Relaxed surfaces of InAl3P4 (P-43m)

Miller indices refer to the conventional cell with roughly a = 5.6 Å. A slab's termination, or an adsorbate's site, needn't be the most stable one. Unless it was free, the lattice is the bulk crystal's, which may come from another functional.

A (110) slab (9 Al, 3 In and 12 P atoms), relaxed in r2SCAN with the first 8 atoms held:
24
Lattice="5.5804 0 0 0 7.8918 0 0 0 24.2914" pbc="T T F"
P 1.456 3.946 11.116
Al 2.79 1.973 11.203
Al 2.79 5.919 11.203
P 1.456 0 11.289
Al 0 0 13.175
P 4.124 1.886 13.175
In 0 3.946 13.175
P 4.124 6.005 13.175
P 1.467 0 6.982
P 1.257 3.946 7.139
Al 2.427 2.002 7.689
Al 2.427 5.89 7.689
In 0.056 0 9.124
Al 0.032 3.946 9.167
P 4.163 2.059 9.251
P 4.163 5.832 9.251
P 1.488 0 15.058
Al 2.823 1.972 15.205
P 1.481 3.946 15.249
Al 2.823 5.92 15.205
Al 5.189 3.946 16.647
In 5.235 0 16.751
P 3.986 2.078 17.263
P 3.986 5.814 17.263

A (110) slab (18 Al, 6 In and 24 P atoms), relaxed in r2SCAN:
48
Lattice="7.8918 0 0 0 11.1607 0 0 0 26.1777" pbc="T T F"
P 6.481 4.606 7.337
P 1.033 10.186 7.337
Al 7.104 2.676 8.339
Al 0.409 8.256 8.339
In 4.439 5.483 8.844
In 3.074 11.063 8.844
P 5.647 1.048 9.147
P 1.4 1.891 9.074
P 1.866 6.629 9.147
P 6.114 7.472 9.074
Al 7.605 5.552 9.213
Al 7.8 11.132 9.213
Al 5.626 2.545 11.083
Al 1.764 2.976 11.094
P 7.536 4.043 11.062
P 3.86 4.157 11.055
Al 1.887 8.126 11.083
Al 5.749 8.556 11.094
P 7.869 9.623 11.062
P 3.653 9.738 11.055
In 0.011 0.037 13.047
P 5.663 1.246 13.047
P 1.974 1.61 13.047
Al 3.831 5.523 13.047
In 7.502 5.617 13.047
P 1.85 6.826 13.047
P 5.539 7.19 13.047
Al 3.682 11.103 13.047
Al 5.626 2.545 15.01
Al 1.764 2.976 14.999
P 7.536 4.043 15.032
P 3.86 4.157 15.038
Al 1.887 8.126 15.01
Al 5.749 8.556 14.999
P 7.869 9.623 15.032
P 3.653 9.738 15.038
P 5.647 1.048 16.946
Al 7.605 5.552 16.88
P 1.866 6.629 16.946
Al 7.8 11.132 16.88
P 1.4 1.891 17.019
P 6.114 7.472 17.019
In 4.439 5.483 17.249
In 3.074 11.063 17.249
Al 7.104 2.676 17.754
Al 0.409 8.256 17.754
P 6.481 4.606 18.756
P 1.033 10.186 18.756

A (331) slab (24 Al, 8 In and 32 P atoms), relaxed in r2SCAN with the first 24 atoms held:
64
Lattice="7.8918 0 0 3.9459 17.1998 0 0 0 24.9159" pbc="T T F"
P 2.06 2.204 11.011
P 5.832 2.204 11.011
P 7.892 10.943 10.954
P 3.946 10.903 11.123
Al 3.946 3.621 11.345
In 7.892 3.621 11.345
Al 5.919 12.221 11.345
Al 9.865 12.221 11.345
P 7.892 16.374 12.235
P 2.06 7.635 12.291
P 5.832 7.635 12.291
P 3.946 16.334 12.403
Al 1.973 0.453 12.625
Al 5.919 0.453 12.625
Al 3.946 9.053 12.625
In 7.892 9.053 12.625
P 3.946 4.606 13.515
P 5.832 13.067 13.571
P 9.951 13.067 13.571
P 7.892 4.566 13.684
Al 1.973 5.884 13.905
Al 5.919 5.884 13.905
Al 3.946 14.484 13.905
In 7.892 14.484 13.905
P 1.868 2.954 7.01
P 6.024 2.954 7.01
In 3.946 4.033 7.791
Al 7.892 3.961 7.889
P 6.027 8.437 8.26
P 9.757 8.436 8.26
P 7.891 0.1 8.696
Al 1.98 1.325 8.733
Al 5.91 1.324 8.733
P 3.945 0.012 8.768
In 3.946 9.526 9.037
Al 7.892 9.455 9.143
P 7.892 5.524 9.653
P 6.034 13.824 9.689
P 9.749 13.824 9.689
P 3.946 5.5 9.847
Al 1.968 6.822 9.986
Al 5.924 6.822 9.986
In 3.946 15.158 10.019
Al 7.891 15.201 10.079
Al 5.825 11.109 14.731
Al 9.958 11.11 14.732
P 1.886 1.335 14.849
P 6.006 1.335 14.849
P 3.946 9.791 14.943
P 7.892 10.015 15.145
In 3.946 2.738 15.293
Al 7.892 2.719 15.254
Al 7.892 7.763 15.939
Al 5.894 16.458 15.919
Al 9.89 16.458 15.92
P 2.056 6.805 16.129
P 5.836 6.805 16.129
P 3.946 15.19 16.18
P 7.892 15.34 16.353
Al 1.93 4.714 17.169
Al 5.961 4.714 17.169
In 3.946 8.414 17.438
P 7.892 3.456 17.509
P 3.946 3.657 17.695

A (210) slab (15 Al, 5 In and 20 P atoms), relaxed in r2SCAN with the first 16 atoms held:
40
Lattice="5.5804 0 0 0 12.4781 0 0 0 27.4146" pbc="T T F"
P 1.456 10.634 11.455
P 4.124 4.449 11.565
Al 2.79 0 12.161
Al 0 6.239 12.161
P 4.124 8.029 12.758
P 1.456 1.844 12.867
Al 2.79 3.743 13.409
In 0 9.982 13.409
P 1.456 5.643 13.951
P 4.124 11.936 14.06
Al 0 1.248 14.657
Al 2.79 7.487 14.657
P 4.124 3.037 15.253
P 1.456 9.331 15.363
In 0 4.991 15.905
Al 2.79 11.23 15.905
In 0.722 7.985 7.668
P 1.185 11.958 7.8
P 1.309 3.377 8.739
Al 2.207 1.289 8.807
P 4.177 9.298 9.085
Al 2.699 11.008 9.213
Al 5.504 11.189 9.655
Al 2.398 4.91 10.088
P 4.008 0.555 10.192
P 1.285 6.926 10.226
In 0.062 2.567 10.855
Al 2.825 8.591 10.923
P 1.47 0.653 16.444
P 4.075 6.97 16.461
Al 2.859 2.445 17.207
Al 5.47 8.76 17.186
P 1.642 4.337 17.778
P 3.975 10.492 17.812
In 5.208 0.134 18.121
Al 2.784 6.364 18.385
Al 5.313 4.049 19.046
P 0.794 7.553 19.058
P 4.073 2.079 19.204
P 4.775 6.19 19.781

A (100) slab (9 Al, 3 In and 12 P atoms), relaxed in r2SCAN with the first 10 atoms held:
24
Lattice="5.5804 0 0 0 5.5804 0 0 0 31.0811" pbc="T T F"
In 0 0 12.75
Al 2.79 2.79 12.75
P 1.456 1.456 14.207
P 4.124 4.124 14.207
Al 2.79 0 15.541
Al 0 2.79 15.541
P 4.124 1.456 16.874
P 1.456 4.124 16.874
In 0 0 18.331
Al 2.79 2.79 18.331
In 0 0 8.114
P 1.637 1.637 8.563
P 3.943 3.943 8.563
Al 2.79 0 9.949
Al 0 2.79 9.949
P 4.123 1.457 11.296
P 1.457 4.123 11.296
P 1.473 1.473 19.784
P 4.108 4.108 19.784
Al 2.79 0 21.144
Al 0 2.79 21.144
Al 2.79 2.79 22.324
P 4.344 1.236 22.519
P 1.236 4.344 22.519
